Relaxed structures from a DFT study of Ni(dmap)2 adsorbed on Ni/Si-terminated NiSi(111) precovered with 2.6 Si per nm²

They can include metastable forms and reference structures, such as a clean host or a free molecule. Learned potentials proposed many of the starting structures, and made any amorphous part.

A slab (C10H24N2Ni57O2Si68), relaxed in rev-vdW-DF2 with the first 68 atoms held:
163
Lattice="12.7812 0 0 -2.3901 12.0786 0 0 0 30" pbc="T T F"
Si 12.391 1.375 6
Si 5.402 4.395 6
Si 11.195 7.415 6
Si 4.207 10.434 6
Ni 7.761 0.351 6.214
Ni 0.773 3.371 6.214
Ni 6.566 6.391 6.214
Ni -0.422 9.41 6.214
Si 2.795 2.331 6.349
Si 8.588 5.351 6.349
Si 1.6 8.37 6.349
Si 7.393 11.39 6.349
Si 8.068 2.721 6.425
Si 1.08 5.741 6.425
Si 6.873 8.76 6.425
Si -0.115 11.78 6.425
Ni 10.09 1.681 6.56
Ni 3.102 4.701 6.56
Ni 8.895 7.721 6.56
Ni 1.907 10.74 6.56
Si 5.46 0.657 6.774
Si 11.253 3.677 6.774
Si 4.265 6.697 6.774
Si 10.058 9.716 6.774
Ni 4.741 2.824 7.511
Ni 10.534 5.844 7.511
Ni 3.546 8.863 7.511
Ni 9.339 11.883 7.511
Ni 1.213 1.257 7.78
Ni 7.007 4.277 7.78
Ni 0.018 7.296 7.78
Ni 5.811 10.316 7.78
Si 7.483 0.404 8.517
Si 0.494 3.424 8.517
Si 6.288 6.443 8.517
Si -0.701 9.463 8.517
Ni 8.646 2.4 8.731
Ni 1.658 5.42 8.731
Ni 7.451 8.439 8.731
Ni 0.463 11.459 8.731
Si 10.668 1.36 8.866
Si 3.16 1.75 8.942
Si 3.68 4.379 8.866
Si 8.953 4.77 8.942
Si 9.473 7.399 8.866
Si 1.965 7.789 8.942
Si 2.485 10.419 8.866
Si 7.758 10.809 8.942
Ni 5.182 0.71 9.077
Ni 10.975 3.73 9.077
Ni 3.987 6.749 9.077
Ni 9.78 9.769 9.077
Si 6.345 2.706 9.291
Si -0.643 5.725 9.291
Si 5.15 8.745 9.291
Si -1.838 11.765 9.291
Ni -0.167 1.853 10.028
Ni 5.627 4.873 10.028
Ni -1.362 7.892 10.028
Ni 4.432 10.912 10.028
Ni 9.087 0.286 10.296
Ni 2.099 3.305 10.296
Ni 7.892 6.325 10.296
Ni 0.903 9.345 10.296
Si 8.368 2.453 11.033
Si 1.38 5.472 11.033
Si 7.173 8.492 11.033
Si 0.185 11.512 11.033
Ni 3.741 1.429 11.239
Ni 9.531 4.44 11.243
Ni 2.545 7.461 11.242
Ni 8.338 10.489 11.253
Si 5.737 0.362 11.406
Si 11.552 3.398 11.412
Si 4.041 3.798 11.448
Si 4.557 6.404 11.427
Si 10.349 9.428 11.428
Si 11.028 0.777 11.455
Si 9.834 6.818 11.456
Si 2.846 9.83 11.451
Ni 6.07 2.762 11.604
Ni -0.923 5.775 11.607
Ni 4.868 8.784 11.601
Ni -2.119 11.81 11.609
Si 1.449 1.723 11.794
Si 7.239 4.753 11.801
Si 0.252 7.769 11.799
Si 6.052 10.771 11.797
Ni 7.697 0.848 12.477
Ni 0.721 3.904 12.534
Ni 6.502 6.921 12.537
Ni -0.488 9.943 12.543
Ni 9.922 2.294 12.835
Ni 2.931 5.311 12.825
Ni 8.717 8.338 12.826
Ni 1.731 11.351 12.818
Si 3.457 1.432 13.579
Si 9.233 4.469 13.561
Si 2.265 7.473 13.583
Si 8.041 10.513 13.598
Ni 11.451 0.466 13.735
Ni 4.486 3.473 13.723
Ni 10.273 6.503 13.739
Ni 3.289 9.513 13.728
Si 6.293 2.17 13.932
Ni 1.064 1.584 13.999
Si 11.931 2.777 13.96
Ni 6.861 4.601 14.017
Si -0.687 5.229 13.983
Si 4.93 5.79 14.032
Ni -0.14 7.635 14.003
Si 5.103 8.234 13.992
Si 10.71 8.819 14.031
Ni 5.658 10.651 14.01
Si -1.905 11.262 13.999
Si 3.738 11.827 13.99
Si 9.178 0.589 14.348
Si 2.262 3.552 14.341
Si 8.043 6.587 14.345
Si 1.064 9.597 14.338
Si 8.331 2.745 14.98
Si 1.433 5.74 14.981
Si 7.221 8.774 14.988
Si 0.231 11.779 14.975
H 5.633 1.648 16.322
H 9.723 4.802 16.312
H 11.127 2.954 16.418
H 11.037 0.718 16.585
O 8.451 3.189 16.706
H 4.101 11.762 17.118
H 5.789 3.187 17.225
C 9.494 4.119 17.151
C 5.571 2.115 17.312
C 10.724 3.254 17.399
H 5.675 9.968 17.554
C 11.21 0.869 17.659
H 4.545 1.973 17.697
H 12.28 1.09 17.822
Ni 8.456 1.666 17.914
H 11.523 3.808 17.922
H 8.107 5.553 17.948
N 10.379 2.001 18.144
N 6.542 1.467 18.218
H 8.523 12.045 18.206
C 3.979 12.062 18.173
C 8.947 4.938 18.304
H 2.957 11.788 18.502
C 5.355 9.998 18.607
H 9.726 5.612 18.692
H 4.458 9.367 18.722
O 8.634 0.148 18.889
C 5.076 11.437 19.025
H 8.587 4.298 19.124
H 6.159 9.575 19.226
C 6.31 1.995 19.588
C 10.623 2.167 19.601
H 6.412 3.087 19.568
H 11.701 2.329 19.774
H 5.284 1.74 19.912
H 10.066 3.03 19.983
H 10.289 1.258 20.112
H 4.753 11.437 20.091
H 7.037 1.572 20.288

A slab (C10H24N2Ni57O2Si68), relaxed in rev-vdW-DF2 with the first 68 atoms held:
163
Lattice="12.7812 0 0 -2.3901 12.0786 0 0 0 30" pbc="T T F"
Si 12.391 1.375 6
Si 5.402 4.395 6
Si 11.195 7.415 6
Si 4.207 10.434 6
Ni 7.761 0.351 6.214
Ni 0.773 3.371 6.214
Ni 6.566 6.391 6.214
Ni -0.422 9.41 6.214
Si 2.795 2.331 6.349
Si 8.588 5.351 6.349
Si 1.6 8.37 6.349
Si 7.393 11.39 6.349
Si 8.068 2.721 6.425
Si 1.08 5.741 6.425
Si 6.873 8.76 6.425
Si -0.115 11.78 6.425
Ni 10.09 1.681 6.56
Ni 3.102 4.701 6.56
Ni 8.895 7.721 6.56
Ni 1.907 10.74 6.56
Si 5.46 0.657 6.774
Si 11.253 3.677 6.774
Si 4.265 6.697 6.774
Si 10.058 9.716 6.774
Ni 4.741 2.824 7.511
Ni 10.534 5.844 7.511
Ni 3.546 8.863 7.511
Ni 9.339 11.883 7.511
Ni 1.213 1.257 7.78
Ni 7.007 4.277 7.78
Ni 0.018 7.296 7.78
Ni 5.811 10.316 7.78
Si 7.483 0.404 8.517
Si 0.494 3.424 8.517
Si 6.288 6.443 8.517
Si -0.701 9.463 8.517
Ni 8.646 2.4 8.731
Ni 1.658 5.42 8.731
Ni 7.451 8.439 8.731
Ni 0.463 11.459 8.731
Si 10.668 1.36 8.866
Si 3.16 1.75 8.942
Si 3.68 4.379 8.866
Si 8.953 4.77 8.942
Si 9.473 7.399 8.866
Si 1.965 7.789 8.942
Si 2.485 10.419 8.866
Si 7.758 10.809 8.942
Ni 5.182 0.71 9.077
Ni 10.975 3.73 9.077
Ni 3.987 6.749 9.077
Ni 9.78 9.769 9.077
Si 6.345 2.706 9.291
Si -0.643 5.725 9.291
Si 5.15 8.745 9.291
Si -1.838 11.765 9.291
Ni -0.167 1.853 10.028
Ni 5.627 4.873 10.028
Ni -1.362 7.892 10.028
Ni 4.432 10.912 10.028
Ni 9.087 0.286 10.296
Ni 2.099 3.305 10.296
Ni 7.892 6.325 10.296
Ni 0.903 9.345 10.296
Si 8.368 2.453 11.033
Si 1.38 5.472 11.033
Si 7.173 8.492 11.033
Si 0.185 11.512 11.033
Ni 3.739 1.418 11.232
Ni 9.533 4.442 11.242
Ni 8.34 10.489 11.241
Ni 2.546 7.469 11.25
Si 5.758 0.377 11.414
Si 11.544 3.384 11.427
Si 4.558 6.41 11.427
Si 9.835 6.811 11.448
Si 10.343 9.429 11.401
Si 11.032 0.775 11.453
Si 4.042 3.799 11.453
Si 2.842 9.838 11.462
Ni 6.065 2.755 11.604
Ni -0.924 5.766 11.601
Ni 4.869 8.792 11.61
Ni -2.109 11.822 11.617
Si 1.445 1.736 11.8
Si 7.242 4.748 11.799
Si 0.259 7.755 11.796
Si 6.049 10.781 11.794
Ni 7.711 0.883 12.531
Ni 0.709 3.901 12.532
Ni 6.502 6.923 12.542
Ni -0.481 9.917 12.493
Ni 9.921 2.291 12.826
Ni 2.925 5.321 12.823
Ni 8.718 8.332 12.814
Ni 1.738 11.357 12.852
Si 3.433 1.461 13.533
Si 9.256 4.453 13.584
Si 2.254 7.493 13.594
Si 8.06 10.493 13.584
Ni 11.478 0.456 13.736
Ni 4.482 3.488 13.734
Ni 10.28 6.492 13.725
Ni 3.278 9.524 13.74
Si 10.727 8.803 13.946
Ni 1.074 1.58 14.02
Si 6.304 2.212 13.973
Si 11.923 2.772 14.03
Ni 6.85 4.616 14.003
Si -0.686 5.217 13.992
Si 4.919 5.801 14.03
Ni -0.131 7.631 14.008
Si 5.091 8.242 14.001
Ni 5.665 10.646 14
Si -1.891 11.232 13.979
Si 3.751 11.838 13.965
Si 9.25 0.536 14.341
Si 2.247 3.576 14.339
Si 8.055 6.578 14.336
Si 1.018 9.635 14.361
Si 8.42 2.724 14.982
Si 1.428 5.764 14.997
Si 7.223 8.76 14.977
Si 0.194 11.802 14.975
H 4.011 1.844 16.104
H -1.589 9.765 16.417
H 5.487 0.056 16.451
O 2.84 0.199 16.673
H -2.18 12.052 16.811
H 2.827 9.927 16.917
C 3.81 1.249 17.013
C 5.077 0.496 17.375
C -1.762 9.524 17.473
H 9.958 9.242 17.602
H 2.317 2.658 17.653
H -1.114 8.685 17.747
H 5.853 1.162 17.79
C 3.126 10.226 17.932
H 4.214 10.418 17.941
C -2.317 11.841 17.878
C 3.207 2.161 18.065
H 9.407 11.575 18.052
Ni 0.462 11.076 18.218
H 3.934 2.938 18.346
N -1.446 10.718 18.297
N 2.387 11.456 18.327
H 0.328 0.66 18.457
H 2.873 9.43 18.641
H 2.912 1.6 18.967
O 0.637 10.035 19.692
C -1.681 10.42 19.745
C 2.791 11.836 19.704
H 3.885 11.981 19.733
H -0.74 8.48 19.823
H 10.087 9.995 19.876
H 4.687 0.692 19.992
C -0.563 9.508 20.213
H -1.617 11.375 20.29
H 2.489 11.04 20.392
C -0.479 9.426 21.732
H 0.375 8.8 22.022
H -1.392 8.982 22.159
H -0.335 10.43 22.16

A slab (C10H24N2Ni57O2Si68), relaxed in rev-vdW-DF2 with the first 68 atoms held:
163
Lattice="12.7812 0 0 -2.3901 12.0786 0 0 0 30" pbc="T T F"
Si 12.391 1.375 6
Si 5.402 4.395 6
Si 11.195 7.415 6
Si 4.207 10.434 6
Ni 7.761 0.351 6.214
Ni 0.773 3.371 6.214
Ni 6.566 6.391 6.214
Ni -0.422 9.41 6.214
Si 2.795 2.331 6.349
Si 8.588 5.351 6.349
Si 1.6 8.37 6.349
Si 7.393 11.39 6.349
Si 8.068 2.721 6.425
Si 1.08 5.741 6.425
Si 6.873 8.76 6.425
Si -0.115 11.78 6.425
Ni 10.09 1.681 6.56
Ni 3.102 4.701 6.56
Ni 8.895 7.721 6.56
Ni 1.907 10.74 6.56
Si 5.46 0.657 6.774
Si 11.253 3.677 6.774
Si 4.265 6.697 6.774
Si 10.058 9.716 6.774
Ni 4.741 2.824 7.511
Ni 10.534 5.844 7.511
Ni 3.546 8.863 7.511
Ni 9.339 11.883 7.511
Ni 1.213 1.257 7.78
Ni 7.007 4.277 7.78
Ni 0.018 7.296 7.78
Ni 5.811 10.316 7.78
Si 7.483 0.404 8.517
Si 0.494 3.424 8.517
Si 6.288 6.443 8.517
Si -0.701 9.463 8.517
Ni 8.646 2.4 8.731
Ni 1.658 5.42 8.731
Ni 7.451 8.439 8.731
Ni 0.463 11.459 8.731
Si 10.668 1.36 8.866
Si 3.16 1.75 8.942
Si 3.68 4.379 8.866
Si 8.953 4.77 8.942
Si 9.473 7.399 8.866
Si 1.965 7.789 8.942
Si 2.485 10.419 8.866
Si 7.758 10.809 8.942
Ni 5.182 0.71 9.077
Ni 10.975 3.73 9.077
Ni 3.987 6.749 9.077
Ni 9.78 9.769 9.077
Si 6.345 2.706 9.291
Si -0.643 5.725 9.291
Si 5.15 8.745 9.291
Si -1.838 11.765 9.291
Ni -0.167 1.853 10.028
Ni 5.627 4.873 10.028
Ni -1.362 7.892 10.028
Ni 4.432 10.912 10.028
Ni 9.087 0.286 10.296
Ni 2.099 3.305 10.296
Ni 7.892 6.325 10.296
Ni 0.903 9.345 10.296
Si 8.368 2.453 11.033
Si 1.38 5.472 11.033
Si 7.173 8.492 11.033
Si 0.185 11.512 11.033
Ni 9.531 4.445 11.241
Ni 8.335 10.487 11.24
Ni 3.737 1.43 11.282
Ni 2.546 7.466 11.255
Si 5.766 0.377 11.41
Si 11.033 0.772 11.447
Si 11.533 3.379 11.417
Si 4.045 3.796 11.449
Si 4.559 6.406 11.431
Si 10.33 9.419 11.413
Si 2.865 9.823 11.425
Si 9.835 6.813 11.45
Ni 6.067 2.75 11.608
Ni -0.927 5.765 11.598
Ni 4.873 8.784 11.607
Ni -2.113 11.816 11.611
Si 1.455 1.719 11.818
Si 7.239 4.748 11.799
Si 0.255 7.751 11.791
Si 6.044 10.783 11.796
Ni 7.703 0.883 12.544
Ni 0.697 3.886 12.505
Ni -0.504 9.919 12.487
Ni 6.501 6.927 12.552
Ni 1.759 11.345 12.735
Ni 9.921 2.287 12.82
Ni 2.921 5.315 12.819
Ni 8.721 8.328 12.821
Si 9.258 4.446 13.582
Si 2.229 7.498 13.604
Si 8.059 10.483 13.58
Ni 11.482 0.441 13.718
Si 3.469 1.369 13.685
Ni 4.47 3.455 13.716
Ni 10.281 6.49 13.726
Ni 3.262 9.529 13.723
Ni 1.056 1.556 14.039
Si 6.288 2.191 13.988
Si 11.92 2.769 14.022
Ni 6.844 4.602 14
Si -0.672 5.223 13.982
Si 4.911 5.78 14.03
Ni -0.14 7.646 13.998
Si 5.061 8.23 13.996
Si 10.717 8.815 14.026
Ni 5.65 10.64 13.997
Si -1.857 11.234 13.995
Si 3.716 11.825 14.002
Si 9.251 0.524 14.326
Si 2.235 3.549 14.271
Si 8.054 6.562 14.334
Si 0.984 9.719 14.269
Si 7.203 8.735 14.946
Si 8.417 2.706 14.969
Si 1.449 5.737 14.996
Si 0.171 11.78 15.198
H 9.484 11.986 16.32
H 3.077 2.608 16.515
H 1.692 8.861 16.523
H 0.683 1.498 16.698
H 10.113 7.145 16.824
H -0.322 7.784 16.863
O 0.312 11.905 16.996
C 9.336 11.905 17.405
H 4.378 1.879 17.491
C 3.32 2.18 17.497
C 1.792 9.149 17.575
H 2.258 10.141 17.631
H 8.915 10.919 17.64
H 11.037 0.627 17.73
C 0.94 1.233 17.739
Ni -0.865 10.55 17.748
C 2.439 1 17.839
C 10.146 7.028 17.918
C -0.271 7.905 17.959
H 2.429 8.405 18.086
N -2.143 12.035 18.097
H 3.187 2.972 18.25
H 10.458 5.997 18.151
N 0.459 9.183 18.213
H 9.131 7.183 18.312
O 10.654 9.359 18.261
H 0.597 2.054 18.393
H 0.293 7.052 18.385
C 11.104 8.044 18.527
H 2.693 0.652 18.857
H 11.138 7.873 19.629
C 10.402 11.985 19.562
C 0.666 9.404 19.669
H 1.221 10.341 19.809
H 9.973 11.007 19.809
H 12.095 0.714 19.851
H 0.957 0.038 20.104
H 1.262 8.572 20.089
H -0.295 9.465 20.19

A slab (C10H24N2Ni57O2Si68), relaxed in rev-vdW-DF2 with the first 68 atoms held:
163
Lattice="12.7812 0 0 -2.3901 12.0786 0 0 0 30" pbc="T T F"
Si 12.391 1.375 6
Si 5.402 4.395 6
Si 11.195 7.415 6
Si 4.207 10.434 6
Ni 7.761 0.351 6.214
Ni 0.773 3.371 6.214
Ni 6.566 6.391 6.214
Ni -0.422 9.41 6.214
Si 2.795 2.331 6.349
Si 8.588 5.351 6.349
Si 1.6 8.37 6.349
Si 7.393 11.39 6.349
Si 8.068 2.721 6.425
Si 1.08 5.741 6.425
Si 6.873 8.76 6.425
Si -0.115 11.78 6.425
Ni 10.09 1.681 6.56
Ni 3.102 4.701 6.56
Ni 8.895 7.721 6.56
Ni 1.907 10.74 6.56
Si 5.46 0.657 6.774
Si 11.253 3.677 6.774
Si 4.265 6.697 6.774
Si 10.058 9.716 6.774
Ni 4.741 2.824 7.511
Ni 10.534 5.844 7.511
Ni 3.546 8.863 7.511
Ni 9.339 11.883 7.511
Ni 1.213 1.257 7.78
Ni 7.007 4.277 7.78
Ni 0.018 7.296 7.78
Ni 5.811 10.316 7.78
Si 7.483 0.404 8.517
Si 0.494 3.424 8.517
Si 6.288 6.443 8.517
Si -0.701 9.463 8.517
Ni 8.646 2.4 8.731
Ni 1.658 5.42 8.731
Ni 7.451 8.439 8.731
Ni 0.463 11.459 8.731
Si 10.668 1.36 8.866
Si 3.16 1.75 8.942
Si 3.68 4.379 8.866
Si 8.953 4.77 8.942
Si 9.473 7.399 8.866
Si 1.965 7.789 8.942
Si 2.485 10.419 8.866
Si 7.758 10.809 8.942
Ni 5.182 0.71 9.077
Ni 10.975 3.73 9.077
Ni 3.987 6.749 9.077
Ni 9.78 9.769 9.077
Si 6.345 2.706 9.291
Si -0.643 5.725 9.291
Si 5.15 8.745 9.291
Si -1.838 11.765 9.291
Ni -0.167 1.853 10.028
Ni 5.627 4.873 10.028
Ni -1.362 7.892 10.028
Ni 4.432 10.912 10.028
Ni 9.087 0.286 10.296
Ni 2.099 3.305 10.296
Ni 7.892 6.325 10.296
Ni 0.903 9.345 10.296
Si 8.368 2.453 11.033
Si 1.38 5.472 11.033
Si 7.173 8.492 11.033
Si 0.185 11.512 11.033
Ni 3.74 1.422 11.241
Ni 2.547 7.469 11.241
Ni 8.337 10.477 11.231
Ni 9.534 4.449 11.25
Si 5.752 0.364 11.427
Si 11.546 3.391 11.427
Si 4.042 3.791 11.448
Si 4.551 6.41 11.401
Si 10.356 9.435 11.415
Si 11.03 0.78 11.453
Si 9.83 6.819 11.462
Si 2.849 9.835 11.453
Ni 6.064 2.747 11.601
Ni -0.924 5.773 11.61
Ni 4.879 8.802 11.616
Ni -2.119 11.814 11.603
Si 1.448 1.729 11.799
Si 7.247 4.736 11.796
Si 0.256 7.762 11.794
Si 6.043 10.795 11.8
Ni 7.698 0.882 12.533
Ni 0.709 3.903 12.542
Ni 6.508 6.897 12.493
Ni -0.472 9.942 12.532
Ni 9.914 2.301 12.823
Ni 2.925 5.313 12.813
Ni 1.738 11.35 12.826
Ni 8.726 8.338 12.854
Si 8.031 10.522 13.531
Si 3.462 1.434 13.583
Si 9.242 4.473 13.593
Si 2.267 7.473 13.583
Ni 11.47 0.469 13.734
Ni 4.486 3.473 13.725
Ni 10.266 6.505 13.74
Ni 3.296 9.515 13.736
Si 4.934 5.784 13.945
Ni 1.057 1.597 14.003
Si 6.301 2.197 13.992
Si 11.907 2.782 14.03
Ni 6.857 4.612 14.008
Si -0.702 5.223 14.001
Ni -0.128 7.626 14.001
Si 5.099 8.214 13.976
Si 10.74 8.819 13.967
Ni 5.673 10.64 14.019
Si -1.878 11.271 13.973
Si 3.74 11.832 14.03
Si 9.236 0.557 14.339
Si 2.262 3.559 14.336
Si 1.068 9.595 14.342
Si 8.007 6.614 14.361
Si 8.416 2.744 14.996
Si 1.43 5.741 14.977
Si 7.184 8.783 14.971
Si 0.237 11.783 14.981
H 8.637 10.892 16.095
H 5.388 6.763 16.404
H 10.096 9.094 16.457
O 7.447 9.26 16.667
H 4.813 9.056 16.794
H 9.809 6.888 16.933
C 8.426 10.303 17.006
C 9.685 9.54 17.377
C 5.213 6.524 17.459
H 4.15 6.245 17.587
H 6.945 11.73 17.632
H 5.857 5.682 17.734
H 10.464 10.201 17.794
C 10.106 7.193 17.947
C 4.67 8.845 17.86
H 11.195 7.384 17.957
H 3.61 8.586 18.029
C 7.828 11.225 18.051
Ni 7.443 8.062 18.213
N 5.532 7.716 18.284
N 9.37 8.428 18.332
H 8.561 11.997 18.332
H 4.928 9.741 18.44
H 9.85 6.402 18.661
H 7.522 10.673 18.954
O 7.603 7.021 19.69
C 5.287 7.419 19.73
C 9.766 8.81 19.711
H 10.861 8.948 19.748
H 6.218 5.473 19.808
H 4.27 7 19.855
H 9.276 9.75 19.991
C 6.397 6.499 20.202
H 5.354 8.373 20.276
H 9.453 8.019 20.398
C 6.471 6.413 21.722
H 7.323 5.785 22.016
H 5.555 5.969 22.141
H 6.614 7.416 22.153
